Relaxed structures from a DFT study of interstitial H near the interface of nitrided SiO2 on the polar faces of 4H-SiC

They can include metastable forms and reference structures, such as a clean host or a free molecule. Learned potentials proposed many of the starting structures, and made any amorphous part.

A periodic cell (C83H4N13O62Si122, charge -1), relaxed in r2SCAN:
284
Lattice="11.0972 0 0 -0.4268 11.089 0 -0.4669 -0.38 26.8402" pbc="T T T"
C 8.008 0.7 0.554
C 2.04 2.058 0.709
C 3.344 7.312 0.703
C 0.245 7.955 0.681
C 10.156 2.941 0.802
C 6.361 6.702 0.801
N 5.029 1.402 0.931
N 4.161 4.287 0.942
C 1.23 5.072 0.863
N 8.417 8.82 0.898
N 5.422 9.606 0.909
N 2.475 10.268 0.948
N 10.572 10.984 0.904
N 7.179 3.571 0.976
N 9.273 5.838 1.012
Si 5.888 4.829 1.097
Si 9.75 1.143 1.311
Si 3.77 2.613 1.349
Si 2.031 8.563 1.323
Si 10.078 9.305 1.291
Si 7.127 10.022 1.262
Si 1.601 0.337 1.368
Si 6.716 1.913 1.359
Si 0.787 3.341 1.417
Si 8.807 4.137 1.436
Si 2.966 5.528 1.412
Si 8.079 7.113 1.404
Si 5.049 7.906 1.376
Si 4.163 10.788 1.375
Si -0.136 6.262 1.464
C 9.702 1.148 3.218
C 6.728 1.872 3.247
C 5.879 4.867 3.183
C 2.012 8.518 3.231
C 10.15 9.256 3.214
C 7.149 10.048 3.198
C 1.598 0.397 3.258
C 3.728 2.615 3.251
C 0.764 3.351 3.29
C 8.856 4.106 3.302
C 2.9 5.586 3.287
C -0.098 6.307 3.319
C 8.003 7.083 3.282
C 4.993 7.824 3.263
C 4.153 10.762 3.266
Si 5.451 3.147 3.842
Si 8.857 10.502 3.845
Si 6.291 0.163 3.881
Si 3.307 0.9 3.892
Si 0.318 1.624 3.881
Si 8.423 2.373 3.883
Si 2.474 3.853 3.9
Si 10.565 4.58 3.918
Si 7.551 5.345 3.876
Si 4.619 6.073 3.867
Si 1.614 6.806 3.901
Si 9.708 7.555 3.904
Si 6.716 8.319 3.87
Si 3.717 9.039 3.889
Si 0.741 9.756 3.872
C 6.288 0.157 5.787
C 3.303 0.897 5.791
C 0.313 1.626 5.779
C 8.426 2.369 5.781
C 5.447 3.122 5.761
C 2.46 3.855 5.791
C 10.564 4.588 5.802
C 7.566 5.343 5.782
C 4.596 6.078 5.778
C 1.603 6.811 5.798
C 9.704 7.555 5.795
C 6.711 8.303 5.78
C 3.717 9.03 5.793
C 0.74 9.755 5.776
C 8.851 10.498 5.758
Si 1.595 0.391 6.394
Si 9.702 1.129 6.388
Si 6.715 1.885 6.399
Si 3.745 2.626 6.394
Si 0.75 3.355 6.401
Si 8.842 4.106 6.39
Si 5.865 4.844 6.402
Si 2.894 5.583 6.401
Si -0.113 6.322 6.404
Si 7.991 7.063 6.406
Si 5.005 7.799 6.406
Si 2.018 8.533 6.423
Si 10.13 9.275 6.407
Si 7.141 10.018 6.404
Si 4.152 10.753 6.414
C 1.592 0.383 8.28
C 9.698 1.123 8.273
C 6.713 1.883 8.3
C 3.743 2.623 8.284
C 0.745 3.355 8.288
C 8.835 4.108 8.273
C 5.857 4.84 8.303
C 2.887 5.581 8.29
C -0.124 6.326 8.288
C 7.99 7.06 8.308
C 5 7.794 8.307
C 2.012 8.529 8.326
C 10.127 9.278 8.307
C 7.135 10.013 8.303
C 4.147 10.747 8.315
Si -0.11 -0.087 8.93
Si 7.992 0.649 8.927
Si 5.005 1.387 8.934
Si 2.044 2.098 8.882
Si 10.1 2.857 8.861
Si 7.138 3.612 8.927
Si 4.154 4.346 8.939
Si 1.173 5.113 8.886
Si 9.275 5.821 8.926
Si 6.279 6.563 8.936
Si 0.299 8.039 8.95
Si 8.419 8.788 8.934
Si 5.427 9.512 8.941
Si 3.296 7.296 8.952
Si 2.437 10.253 8.952
C 2.048 2.085 10.749
C 10.089 2.853 10.716
C -0.107 -0.081 10.841
C 7.991 0.65 10.83
C 4.996 1.383 10.835
C 7.141 3.614 10.829
C 1.169 5.123 10.753
C 9.274 5.817 10.835
C 6.277 6.561 10.839
C 8.418 8.794 10.833
C 5.417 9.499 10.847
C 4.15 4.345 10.854
C 3.282 7.287 10.865
C 0.282 8.033 10.863
C 2.426 10.245 10.868
Si 0.735 3.351 11.153
Si 9.711 1.161 11.436
Si 6.703 1.889 11.44
Si 8.867 4.08 11.439
Si 7.992 7.063 11.436
Si 1.592 0.411 11.501
Si 3.707 2.616 11.46
Si 5.867 4.838 11.476
Si 2.848 5.557 11.489
Si -0.12 6.292 11.489
Si 4.988 7.767 11.494
Si 1.986 8.511 11.491
Si 10.12 9.296 11.477
Si 7.122 10.015 11.452
Si 4.142 10.741 11.462
C 0.732 3.343 12.88
C 9.725 1.186 13.339
C 6.684 1.897 13.312
C 7.995 7.072 13.303
C 7.11 10.023 13.342
C 3.687 2.624 13.373
C 8.898 4.065 13.367
C 5.9 4.844 13.394
C 2.823 5.518 13.433
C -0.133 6.267 13.448
C 4.966 7.737 13.422
C 1.964 8.498 13.38
C 10.11 9.325 13.39
C 4.135 10.723 13.356
C 1.59 0.43 13.498
Si 6.254 0.172 13.945
Si 0.357 1.853 13.904
Si 8.404 2.371 13.934
Si 2.212 3.75 13.894
Si -0.376 4.398 13.908
Si 7.654 5.346 13.928
Si 3.679 8.995 13.94
Si 8.804 10.567 13.947
Si 3.332 0.9 14.007
Si 5.421 3.14 13.991
Si 9.669 7.598 13.966
Si 6.697 8.279 13.974
Si 4.549 5.975 14.061
Si 1.56 6.743 14.089
Si 0.713 9.757 14.079
C 0.735 3.315 15.202
O 7.918 5.478 15.546
H 6.709 8.277 15.455
O 3.634 0.978 15.633
O 8.385 2.196 15.576
O 3.474 8.949 15.566
O 8.556 10.746 15.585
N 6.298 0.415 15.69
O 4.547 5.685 15.704
N 9.479 7.8 15.679
N 5.375 3.11 15.754
N 0.723 9.439 15.83
N 1.611 6.801 15.871
Si 7.919 0.756 16.2
Si 5.055 1.47 16.293
H 0.721 3.29 16.291
Si 2.118 8.441 16.304
Si 8.954 6.344 16.442
Si 5.003 4.496 16.739
O 10.324 5.461 16.689
Si 10.454 8.797 16.711
Si 0.576 6.265 17.183
O 6.111 5.162 17.729
O -0.002 7.694 17.729
O 7.904 0.846 17.779
O 3.897 3.923 17.825
O 8.197 6.778 17.774
O 2.57 8.401 17.833
O 9.747 9.71 17.846
O 4.899 1.514 17.907
O 1.085 5.651 18.616
Si 6.852 6.341 18.552
Si 3.976 2.579 18.748
O 5.914 7.657 18.704
O 0.235 0.674 18.86
O 2.493 1.971 18.943
Si 9.978 10.48 19.249
Si 7.581 0.364 19.281
O 5.99 10.319 19.321
O 2.02 10.407 19.349
Si 2.422 8.839 19.369
Si 1.694 0.737 19.573
O 8.959 -0.26 19.812
Si 5.493 8.819 19.759
O 7.401 5.797 19.961
Si 0.614 6.366 20.042
O 3.9 8.772 20.006
O 7.356 1.718 20.125
O 1.373 7.826 20.092
O 4.601 2.784 20.208
O 10.07 6.212 20.18
O -0.401 9.822 20.582
Si 8.742 5.484 20.821
O 8.882 3.849 20.882
O 1.424 0.859 21.178
O 6.18 8.421 21.15
Si 7.862 2.669 21.352
O 1.143 5.62 21.372
Si 5.08 2.598 21.742
O 6.499 3.371 21.899
Si 0.207 10.678 21.851
O 5.428 1.062 22.155
O 7.661 10.251 22.214
O 8.456 6.022 22.305
O 8.56 1.741 22.483
Si 6.57 9.107 22.547
O 3.897 3.081 22.705
O 10.525 0.067 22.79
O 1.261 9.899 22.8
Si 8.952 0.256 23.017
Si 1.195 5.732 22.985
O 5.309 9.809 23.261
Si 5.276 0.233 23.542
O 1.699 4.293 23.49
O 2.157 6.915 23.463
O 7.169 7.993 23.493
Si 7.654 6.474 23.629
O -0.217 6.062 23.688
O 3.712 0.228 23.863
Si 3.079 3.626 23.986
O 6.48 5.434 23.983
Si 2.062 10.318 24.162
O 4.551 7.094 24.29
O 8.608 -0.029 24.588
O 4.008 4.684 24.711
Si 3.052 7.46 24.69
O 6.139 0.862 24.782
O 8.639 6.575 24.896
O 2.675 9.019 24.865
O 2.592 2.47 25.007
Si 5.243 5.73 25.013
Si 10.117 6.035 25.112
O 1.515 0.059 25.15
O -0.075 2.095 25.208
O 8.281 2.343 25.34
Si 7.6 0.852 25.523
O 9.979 4.445 25.468
Si 1.407 1.596 25.675
Si 9.738 2.886 25.824
O 2.696 6.729 26.116
O -0.222 7.113 26.111
H 5.56 4.544 26.248
O 5.773 6.713 26.272
H 0.807 4.696 26.613

A periodic cell (C83H4N13O62Si122, charge -1), relaxed in r2SCAN:
284
Lattice="11.0972 0 0 -0.4268 11.089 0 -0.4669 -0.38 26.8402" pbc="T T T"
C 7.991 0.727 0.565
C 2.016 2.066 0.72
C 6.356 6.494 0.715
C 3.221 7.271 0.662
C 0.193 7.96 0.682
C 10.12 2.943 0.81
N 4.994 1.428 0.936
C 1.198 5.057 0.871
Si 5.021 7.917 0.928
N 8.353 8.813 0.897
N 10.537 10.985 0.907
N 7.091 3.619 0.97
N 4.176 4.305 0.976
N 9.248 5.838 1.005
N 5.423 9.723 0.95
N 2.449 10.269 0.955
Si 9.724 1.15 1.323
Si 1.99 8.559 1.316
Si 10.028 9.3 1.291
Si 7.095 10.057 1.292
Si 1.574 0.332 1.373
Si 6.673 1.926 1.356
Si 3.746 2.62 1.367
Si 0.753 3.34 1.428
Si 8.767 4.153 1.428
Si 5.836 4.801 1.416
Si 2.927 5.539 1.418
Si 8.027 7.088 1.39
Si 4.141 10.811 1.392
Si -0.166 6.262 1.464
C 9.678 1.149 3.227
C 4.989 7.807 3.151
C 1.987 8.514 3.221
C 10.121 9.254 3.212
C 7.135 10.054 3.213
C 1.569 0.396 3.262
C 6.702 1.877 3.251
C 3.699 2.614 3.268
C 0.738 3.35 3.298
C 8.824 4.105 3.3
C 5.846 4.852 3.29
C 2.874 5.587 3.29
C -0.127 6.304 3.318
C 7.969 7.074 3.27
C 4.124 10.769 3.275
Si 6.665 8.311 3.83
Si 3.724 9.011 3.832
Si 6.268 0.159 3.883
Si 3.276 0.892 3.903
Si 0.293 1.622 3.889
Si 8.399 2.37 3.889
Si 5.416 3.117 3.892
Si 2.448 3.856 3.91
Si 10.539 4.579 3.918
Si 7.544 5.35 3.909
Si 4.583 6.119 3.867
Si 1.587 6.808 3.898
Si 9.677 7.554 3.896
Si 0.72 9.75 3.868
Si 8.835 10.501 3.856
C 6.27 0.156 5.789
C 3.28 0.894 5.799
C 0.294 1.624 5.785
C 8.406 2.367 5.788
C 5.425 3.112 5.788
C 2.44 3.854 5.799
C 10.542 4.585 5.803
C 7.55 5.341 5.798
C 4.574 6.082 5.781
C 1.581 6.808 5.796
C 9.681 7.553 5.791
C 6.69 8.299 5.765
C 3.704 9.022 5.767
C 0.722 9.752 5.774
C 8.835 10.496 5.765
Si 1.574 0.386 6.397
Si 9.684 1.126 6.393
Si 6.699 1.877 6.411
Si 3.72 2.62 6.407
Si 0.73 3.353 6.404
Si 8.825 4.102 6.4
Si 5.842 4.845 6.408
Si 2.874 5.584 6.403
Si -0.133 6.321 6.402
Si 7.969 7.069 6.406
Si 4.988 7.802 6.4
Si 2.007 8.53 6.411
Si 10.114 9.272 6.406
Si 7.122 10.01 6.398
Si 4.133 10.742 6.404
C 1.578 0.379 8.283
C 9.684 1.12 8.278
C 6.7 1.878 8.308
C 3.727 2.62 8.293
C 0.731 3.352 8.292
C 8.822 4.104 8.28
C 5.843 4.838 8.307
C 2.873 5.578 8.292
C -0.138 6.323 8.287
C 7.976 7.059 8.31
C 4.987 7.792 8.307
C 2.001 8.526 8.32
C 10.115 9.273 8.307
C 7.122 10.008 8.302
C 4.134 10.741 8.311
Si -0.122 -0.092 8.932
Si 7.98 0.643 8.93
Si 4.991 1.38 8.935
Si 2.029 2.094 8.885
Si 10.088 2.853 8.866
Si 7.125 3.609 8.931
Si 4.14 4.343 8.942
Si 1.16 5.111 8.886
Si 9.262 5.82 8.927
Si 6.267 6.562 8.937
Si 3.285 7.295 8.95
Si 0.289 8.036 8.947
Si 8.407 8.785 8.935
Si 5.415 9.508 8.94
Si 2.425 10.249 8.95
C 10.082 2.849 10.72
C -0.114 -0.085 10.843
C 7.984 0.645 10.833
C 4.988 1.378 10.836
C 2.039 2.081 10.752
C 7.133 3.61 10.832
C 1.161 5.119 10.754
C 9.267 5.813 10.837
C 6.271 6.557 10.841
C 8.411 8.791 10.836
C 5.41 9.496 10.848
C 4.143 4.341 10.858
C 3.276 7.283 10.865
C 0.276 8.03 10.862
C 2.419 10.241 10.868
Si 0.728 3.347 11.154
Si 9.704 1.156 11.438
Si 6.696 1.885 11.442
Si 8.86 4.076 11.44
Si 7.986 7.06 11.439
Si 1.585 0.406 11.501
Si 3.7 2.612 11.461
Si 5.861 4.835 11.479
Si 2.841 5.553 11.489
Si -0.125 6.289 11.489
Si 4.982 7.763 11.493
Si 1.981 8.507 11.489
Si 10.115 9.291 11.477
Si 7.116 10.01 11.454
Si 4.136 10.737 11.462
C 0.73 3.339 12.881
C 9.722 1.18 13.342
C 6.681 1.893 13.315
C 7.995 7.068 13.308
C 7.109 10.018 13.345
C 3.685 2.62 13.375
C 8.897 4.059 13.366
C 5.9 4.841 13.399
C 2.822 5.513 13.432
C -0.132 6.263 13.45
C 4.965 7.731 13.422
C 1.965 8.495 13.379
C 10.11 9.321 13.392
C 4.134 10.721 13.356
C 1.588 0.426 13.499
Si 6.254 0.167 13.948
Si 0.355 1.848 13.904
Si 8.402 2.366 13.935
Si 2.21 3.746 13.895
Si -0.378 4.393 13.907
Si 7.659 5.341 13.931
Si 3.681 8.992 13.935
Si 8.803 10.561 13.949
Si 3.33 0.896 14.008
Si 5.419 3.135 13.992
Si 9.673 7.593 13.966
Si 6.695 8.273 13.976
Si 4.548 5.97 14.062
Si 1.564 6.741 14.087
Si 0.715 9.753 14.079
C 0.732 3.31 15.203
O 7.949 5.464 15.548
H 6.709 8.268 15.458
O 3.635 0.972 15.634
O 8.385 2.191 15.578
O 3.486 8.951 15.562
O 8.558 10.739 15.588
N 6.301 0.409 15.695
O 4.545 5.679 15.706
N 9.503 7.788 15.682
N 5.375 3.103 15.756
N 0.736 9.436 15.831
N 1.631 6.802 15.869
Si 7.924 0.75 16.203
Si 5.056 1.463 16.294
H 0.718 3.284 16.292
Si 2.134 8.443 16.302
Si 8.985 6.331 16.442
Si 5.006 4.491 16.738
O 10.356 5.452 16.709
Si -0.619 8.784 16.715
Si 0.613 6.259 17.187
O 6.122 5.161 17.718
O 0.032 7.686 17.734
O 7.927 0.841 17.784
O 3.91 3.918 17.835
O 8.219 6.775 17.765
O 2.594 8.419 17.83
O 4.901 1.503 17.909
O 9.776 9.696 17.854
Si 6.877 6.331 18.538
O 1.17 5.648 18.606
O 5.951 7.652 18.708
Si 3.994 2.573 18.756
O 0.269 0.654 18.879
O 2.513 1.972 18.984
Si 7.623 0.36 19.289
O 6.024 10.321 19.329
Si 10.013 10.457 19.26
Si 2.462 8.839 19.371
O 2.062 10.406 19.381
Si 1.72 0.728 19.604
Si 5.532 8.818 19.757
O 8.566 10.807 19.818
O 7.447 5.766 19.932
Si 0.691 6.346 20.038
O 3.942 8.765 20.004
O 7.423 1.717 20.137
O 10.15 6.172 20.104
O 1.428 7.815 20.096
O 4.645 2.78 20.206
O -0.369 9.796 20.596
Si 8.813 5.496 20.766
O 8.927 3.868 20.913
O 1.436 0.84 21.208
O 6.223 8.423 21.151
Si 7.915 2.674 21.364
O 1.197 5.625 21.4
Si 5.123 2.574 21.735
O 6.538 3.347 21.907
Si 0.229 10.648 21.876
O 5.456 1.034 22.141
O 8.59 6.175 22.201
O 7.627 10.327 22.211
O 8.631 1.77 22.504
Si 6.582 9.144 22.538
O 3.942 3.059 22.706
O 10.534 0.021 22.806
O 1.282 9.882 22.836
Si 8.971 0.273 23.036
Si 1.283 5.811 23.012
O 5.293 9.785 23.26
Si 5.281 0.22 23.536
Si 7.737 6.54 23.508
O 2.124 7.096 23.453
O 7.226 8.06 23.496
O 1.97 4.484 23.597
O 6.511 5.507 23.671
O -0.153 5.997 23.714
O 3.717 0.247 23.85
Si 3.224 3.599 24.047
O 4.486 6.963 24.227
Si 2.089 10.319 24.189
O 8.62 -0.021 24.603
O 6.144 0.846 24.773
O 4.363 4.407 24.85
Si 5.337 5.695 24.766
O 8.653 6.534 24.815
Si 3.034 7.474 24.75
O 2.762 9.058 24.924
O 2.589 2.48 25.018
Si 10.126 6.013 25.108
O 1.532 0.067 25.163
O -0.083 2.093 25.214
O 8.262 2.346 25.345
Si 7.596 0.848 25.535
O 9.965 4.434 25.482
Si 1.402 1.601 25.687
Si 9.724 2.879 25.834
O 2.495 6.66 26.067
O -0.289 7.125 26.112
O 6.146 5.874 26.15
H 4.609 7.716 26.272
H 0.785 4.685 26.621

A periodic cell (C83H4N13O62Si122, charge +1), relaxed in HSE06:
284
Lattice="11.0972 0 0 -0.4268 11.089 0 -0.4669 -0.38 26.8402" pbc="T T T"
C 7.984 0.706 0.553
C 2.032 2.064 0.724
C 3.291 7.289 0.697
C 0.215 7.936 0.69
C 10.132 2.932 0.81
C 6.331 6.509 0.76
N 8.379 8.775 0.815
N 5.003 1.377 0.944
C 1.214 5.056 0.876
N 5.396 9.571 0.884
N 10.554 10.971 0.913
N 7.092 3.604 0.987
N 4.19 4.282 0.992
N 9.25 5.802 1.029
N 2.449 10.249 0.959
Si 9.73 1.137 1.328
Si 5.021 7.849 1.31
Si 10.138 9.309 1.346
Si 7.038 10.077 1.293
Si 1.593 0.336 1.376
Si 6.671 1.908 1.37
Si 3.755 2.59 1.383
Si 0.768 3.329 1.441
Si 2.945 5.515 1.442
Si 2.007 8.548 1.352
Si 4.124 10.767 1.384
Si 8.776 4.108 1.454
Si 5.832 4.765 1.453
Si -0.152 6.239 1.488
Si 8.028 6.971 1.464
C 9.685 1.131 3.223
C 4.991 7.772 3.212
C 1.99 8.495 3.24
C 10.115 9.232 3.217
C 7.142 10.017 3.181
C 1.579 0.378 3.259
C 6.711 1.852 3.253
C 3.712 2.59 3.272
C 0.747 3.332 3.303
C 8.831 4.082 3.312
C 5.856 4.827 3.312
C 2.882 5.563 3.304
C -0.12 6.284 3.33
C 7.981 7.063 3.296
C 4.142 10.73 3.262
Si 6.273 0.141 3.891
Si 3.288 0.87 3.909
Si 0.303 1.605 3.9
Si 8.407 2.349 3.907
Si 5.424 3.086 3.914
Si 2.454 3.828 3.928
Si 10.549 4.555 3.938
Si 7.554 5.314 3.942
Si 4.58 6.059 3.922
Si 1.593 6.783 3.925
Si 9.697 7.529 3.926
Si 6.689 8.294 3.879
Si 3.707 9.005 3.882
Si 0.729 9.74 3.888
Si 8.841 10.493 3.863
C 6.278 0.132 5.782
C 3.29 0.871 5.793
C 0.3 1.605 5.783
C 8.412 2.348 5.79
C 5.433 3.091 5.794
C 2.448 3.833 5.803
C 10.549 4.567 5.808
C 7.557 5.324 5.809
C 4.58 6.061 5.799
C 1.587 6.789 5.805
C 9.688 7.536 5.798
C 6.695 8.281 5.773
C 3.709 9.001 5.779
C 0.724 9.733 5.775
C 8.835 10.477 5.755
Si 1.581 0.369 6.406
Si 9.691 1.108 6.402
Si 6.707 1.857 6.424
Si 3.728 2.599 6.42
Si 0.737 3.333 6.418
Si 8.834 4.081 6.416
Si 5.85 4.821 6.431
Si 2.876 5.561 6.425
Si -0.127 6.301 6.42
Si 7.978 7.048 6.429
Si 4.992 7.782 6.427
Si 2.006 8.51 6.431
Si 10.117 9.257 6.421
Si 7.129 9.996 6.416
Si 4.141 10.726 6.421
C 1.584 0.363 8.279
C 9.689 1.101 8.273
C 6.706 1.86 8.306
C 3.734 2.603 8.291
C 0.736 3.336 8.291
C 8.826 4.088 8.28
C 5.848 4.82 8.311
C 2.878 5.562 8.296
C -0.134 6.308 8.288
C 7.981 7.044 8.312
C 4.992 7.777 8.31
C 2.005 8.511 8.321
C 10.119 9.26 8.305
C 7.127 9.993 8.3
C 4.14 10.726 8.31
Si -0.116 -0.106 8.939
Si 7.986 0.628 8.938
Si 4.997 1.365 8.943
Si 2.035 2.077 8.89
Si 10.092 2.836 8.868
Si 7.13 3.591 8.94
Si 1.164 5.096 8.893
Si 9.268 5.804 8.937
Si 6.271 6.546 8.949
Si 8.412 8.772 8.944
Si 4.144 4.326 8.953
Si 3.287 7.278 8.961
Si 0.291 8.021 8.956
Si 5.42 9.494 8.95
Si 2.43 10.235 8.958
C 2.046 2.067 10.745
C 10.084 2.835 10.711
C 1.165 5.109 10.748
C -0.109 -0.097 10.837
C 7.988 0.634 10.828
C 4.992 1.366 10.831
C 7.138 3.597 10.828
C 9.271 5.801 10.832
C 6.274 6.545 10.838
C 8.414 8.78 10.831
C 5.413 9.484 10.844
C 4.147 4.329 10.855
C 3.279 7.27 10.861
C 0.278 8.018 10.858
C 2.423 10.229 10.863
Si 0.732 3.334 11.142
Si 9.709 1.144 11.437
Si 6.699 1.873 11.441
Si 8.866 4.064 11.439
Si 7.99 7.048 11.437
Si 1.589 0.395 11.505
Si 3.704 2.6 11.463
Si 5.865 4.822 11.48
Si 2.844 5.54 11.493
Si -0.121 6.276 11.491
Si 4.985 7.751 11.495
Si 1.984 8.495 11.487
Si 10.117 9.281 11.477
Si 7.118 10 11.455
Si 4.139 10.726 11.463
C 0.733 3.329 12.864
C 9.726 1.172 13.331
C 6.682 1.886 13.306
C 7.999 7.06 13.297
C 7.107 10.011 13.336
C 4.135 10.713 13.348
C 3.687 2.614 13.367
C 8.903 4.05 13.352
C 5.906 4.833 13.39
C 2.824 5.502 13.426
C -0.129 6.252 13.44
C 4.967 7.722 13.412
C 1.965 8.485 13.368
C 10.11 9.314 13.382
C 1.591 0.418 13.487
Si 6.253 0.164 13.944
Si 0.358 1.842 13.888
Si 8.406 2.359 13.922
Si 2.209 3.736 13.881
Si -0.373 4.382 13.894
Si 7.666 5.333 13.921
Si 3.682 8.983 13.926
Si 8.8 10.556 13.943
Si 3.334 0.89 14.002
Si 5.42 3.13 13.989
Si 9.677 7.584 13.955
Si 6.699 8.265 13.966
Si 4.552 5.962 14.054
Si 1.566 6.733 14.082
Si 0.716 9.744 14.065
C 0.733 3.299 15.177
H 6.713 8.262 15.446
O 7.961 5.458 15.531
O 3.483 8.943 15.546
O 3.64 0.974 15.623
O 8.388 2.192 15.559
O 8.546 10.742 15.575
N 6.298 0.417 15.684
N 5.373 3.108 15.748
O 4.554 5.677 15.692
N 9.505 7.78 15.667
N 0.734 9.429 15.808
N 1.633 6.8 15.859
Si 7.919 0.759 16.186
Si 5.055 1.471 16.287
H 0.717 3.271 16.264
Si 2.128 8.443 16.284
Si 8.994 6.322 16.427
Si 5.016 4.499 16.733
O 10.366 5.448 16.69
Si -0.618 8.779 16.693
Si 0.612 6.262 17.173
O 6.127 5.178 17.712
O 0.03 7.687 17.717
O 7.911 0.871 17.766
O 3.926 3.936 17.836
O 8.233 6.762 17.752
O 2.579 8.446 17.812
O 9.784 9.7 17.826
O 4.901 1.522 17.903
Si 6.886 6.345 18.524
O 1.156 5.662 18.603
Si 3.996 2.591 18.749
O 5.976 7.673 18.702
O 0.282 0.662 18.835
O 2.516 1.993 18.967
Si 10.016 10.479 19.216
Si 7.625 0.381 19.265
Si 2.467 8.862 19.35
O 6.033 10.338 19.321
O 2.071 10.427 19.391
Si 1.723 0.748 19.573
Si 5.536 8.838 19.735
O 9.002 -0.251 19.777
O 7.449 5.81 19.936
Si 0.687 6.382 20.018
O 3.948 8.774 19.975
O 7.418 1.723 20.14
O 10.15 6.211 20.131
O 1.432 7.841 20.084
O 4.619 2.798 20.22
O -0.381 9.828 20.568
Si 8.813 5.512 20.75
O 8.931 3.886 20.869
O 1.416 0.879 21.174
O 6.205 8.461 21.153
Si 7.919 2.704 21.333
O 1.199 5.671 21.392
Si 5.13 2.619 21.734
Si 0.207 10.692 21.828
O 6.55 3.383 21.891
O 5.436 1.082 22.168
O 8.58 6.121 22.228
O 7.616 10.41 22.168
O 8.635 1.835 22.506
Si 6.604 9.211 22.502
O 10.529 0.062 22.785
O 4.004 3.133 22.76
O 1.256 9.929 22.806
Si 8.973 0.332 22.999
Si 1.303 5.786 22.989
O 5.332 9.827 23.277
Si 5.281 0.25 23.541
O 1.851 4.383 23.541
Si 7.737 6.611 23.486
O 2.342 6.928 23.457
O 7.325 8.157 23.453
O 6.417 5.701 23.699
O -0.083 6.116 23.751
O 3.725 0.225 23.887
Si 3.198 3.67 24.036
Si 2.033 10.368 24.158
O 8.615 0.019 24.575
O 4.586 7.32 24.696
O 6.134 0.883 24.792
O 4.209 4.684 24.798
Si 5.296 5.868 24.835
O 8.651 6.584 24.815
Si 2.99 7.535 24.792
O 2.561 9.065 24.934
O 1.512 0.146 25.137
O 2.653 2.552 25.074
Si 10.133 6.056 25.095
O -0.042 2.187 25.228
O 8.275 2.375 25.367
Si 7.596 0.882 25.504
O 9.96 4.487 25.491
Si 1.435 1.667 25.682
Si 9.739 2.92 25.832
O 2.539 6.726 26.138
O -0.307 7.157 26.14
O 6.127 5.909 26.224
H 0.788 4.683 26.627
H 7.933 8.306 26.63
